Relaxed structures: P4/nmm NaMgAs(001) on P63/mmc MoTe2(0001)

3 cells of NaMgAs(001) on 5 of MoTe2(0001), with [110] along [1-100]; the film is strained by −0.5% and −4.3% in the plane and +1.5% along its normal. The learned potential PET-MAD placed the film on the substrate, for up to three pairs of terminations. DFT then relaxed up to 6 Å on each side of the interface, with the rest of the substrate held and the rest of the film rigid, and the same atoms of each slab alone.

The interface (18 As, 18 Mg, 20 Mo, 18 Na and 40 Te atoms), relaxed in r2SCAN+rVV10:
114
Lattice="0 6.1415 0 -8.8645 -3.0708 0 0 0 60.48" pbc="T T F"
Te -7.097 -2.047 6.725
Te -5.324 1.024 6.725
Te -1.778 1.024 6.725
Te -3.551 4.094 6.725
Te -0.005 4.094 6.725
Mo -5.326 -1.023 8.514
Mo -7.099 2.048 8.514
Mo -3.553 2.048 8.514
Mo -0.007 2.048 8.514
Mo -1.78 5.119 8.514
Te -7.098 -2.047 10.308
Te -5.325 1.024 10.308
Te -1.779 1.024 10.308
Te -3.552 4.094 10.308
Te -0.006 4.094 10.308
Te -5.319 -1.024 13.786
Te -7.092 2.047 13.786
Te -3.546 2.047 13.786
Te 0 2.047 13.786
Te -1.773 5.118 13.786
Mo -7.092 -2.047 15.581
Mo -5.319 1.024 15.581
Mo -1.773 1.024 15.581
Mo -3.546 4.094 15.581
Mo 0 4.094 15.581
Te -5.319 -1.024 17.376
Te -7.092 2.047 17.376
Te -3.546 2.047 17.376
Te 0 2.047 17.376
Te -1.773 5.118 17.376
Te -7.092 -2.047 20.905
Te -5.319 1.024 20.905
Te -1.773 1.024 20.905
Te -3.546 4.094 20.905
Te 0 4.094 20.905
Mo -5.319 -1.024 22.701
Mo -7.092 2.047 22.701
Mo -3.546 2.047 22.701
Mo 0 2.047 22.701
Mo -1.773 5.118 22.701
Te -7.092 -2.047 24.496
Te -5.319 1.024 24.496
Te -1.773 1.024 24.496
Te -3.546 4.094 24.496
Te 0 4.094 24.496
Te -8.855 -1.009 27.953
Te -5.307 -1.012 27.951
Te -7.082 2.061 27.953
Te -3.537 2.057 27.955
Te -1.767 5.129 27.951
Mo -7.079 -2.03 29.745
Mo -8.859 1.042 29.745
Mo -5.313 1.032 29.748
Mo -1.762 1.032 29.748
Mo -3.537 4.106 29.749
Te -8.855 -1.012 31.533
Te -5.303 -1.011 31.543
Te -7.082 2.059 31.534
Te -3.536 2.059 31.534
Te -1.77 5.13 31.543
Na -3.476 0.48 34.409
Na -6.433 3.636 34.402
Na -0.52 3.648 34.4
As -6.432 0.536 35.432
As -0.521 0.535 35.43
As -3.476 3.618 35.433
Mg -7.909 -0.999 37.02
Mg -4.954 -0.994 37.036
Mg -7.908 2.072 37.029
Mg -4.953 2.077 37.014
Mg -1.999 2.077 37.02
Mg -1.998 5.147 37.03
As -3.476 0.547 38.617
As -6.431 3.607 38.617
As -0.521 3.606 38.617
Na -6.431 0.54 39.653
Na -0.521 0.54 39.653
Na -3.476 3.611 39.653
Na -3.476 0.542 41.589
Na -6.43 3.612 41.589
Na -0.521 3.612 41.589
As -6.429 0.54 42.634
As -0.52 0.54 42.634
As -3.474 3.611 42.634
Mg -7.908 -0.994 44.217
Mg -4.953 -0.994 44.218
Mg -7.907 2.077 44.218
Mg -4.953 2.077 44.217
Mg -1.998 2.077 44.218
Mg -1.998 5.148 44.217
As -3.476 0.54 45.799
As -6.43 3.611 45.799
As -0.521 3.611 45.799
Na -6.431 0.54 46.844
Na -0.521 0.54 46.844
Na -3.476 3.611 46.844
Na -3.476 0.542 48.78
Na -6.43 3.612 48.78
Na -0.521 3.612 48.78
As -6.433 0.543 49.782
As -0.523 0.543 49.782
As -3.478 3.614 49.782
Mg -7.913 -0.992 51.355
Mg -4.957 -0.992 51.355
Mg -7.912 2.079 51.355
Mg -4.958 2.079 51.355
Mg -2.002 2.079 51.355
Mg -2.003 5.149 51.355
As -3.479 0.543 52.952
As -6.434 3.614 52.952
As -0.524 3.614 52.952
Na -6.434 0.546 53.885
Na -0.525 0.546 53.885
Na -3.48 3.617 53.885

The strained slab of P4/nmm NaMgAs(001) alone (18 As, 18 Mg and 18 Na atoms), relaxed in r2SCAN+rVV10:
54
Lattice="0 6.1415 0 -8.8645 -3.0708 0 0 0 33.6" pbc="T T F"
Na -3.472 0.547 7.069
Na -6.427 3.618 7.069
Na -0.517 3.618 7.069
As -6.427 0.545 8.015
As -0.517 0.545 8.015
As -3.472 3.616 8.015
Mg -7.904 -0.991 9.621
Mg -4.949 -0.991 9.62
Mg -7.904 2.08 9.62
Mg -4.95 2.08 9.621
Mg -1.994 2.08 9.62
Mg -1.995 5.151 9.621
As -3.472 0.545 11.2
As -6.427 3.615 11.2
As -0.517 3.615 11.2
Na -6.426 0.543 12.235
Na -0.516 0.542 12.235
Na -3.471 3.613 12.235
Na -3.471 0.544 14.171
Na -6.426 3.615 14.171
Na -0.516 3.615 14.171
As -6.425 0.543 15.216
As -0.515 0.543 15.216
As -3.47 3.614 15.216
Mg -7.903 -0.991 16.799
Mg -4.948 -0.991 16.8
Mg -7.903 2.08 16.8
Mg -4.949 2.08 16.799
Mg -1.993 2.079 16.8
Mg -1.994 5.151 16.799
As -3.471 0.543 18.382
As -6.426 3.614 18.382
As -0.516 3.614 18.382
Na -6.426 0.543 19.426
Na -0.516 0.542 19.426
Na -3.471 3.613 19.426
Na -3.471 0.544 21.363
Na -6.426 3.615 21.363
Na -0.516 3.615 21.363
As -6.429 0.546 22.365
As -0.519 0.546 22.365
As -3.474 3.617 22.365
Mg -7.908 -0.99 23.937
Mg -4.952 -0.989 23.937
Mg -7.907 2.082 23.937
Mg -4.953 2.081 23.937
Mg -1.997 2.082 23.937
Mg -1.998 5.152 23.937
As -3.474 0.546 25.534
As -6.429 3.616 25.534
As -0.52 3.616 25.534
Na -6.43 0.549 26.468
Na -0.52 0.549 26.468
Na -3.475 3.619 26.468
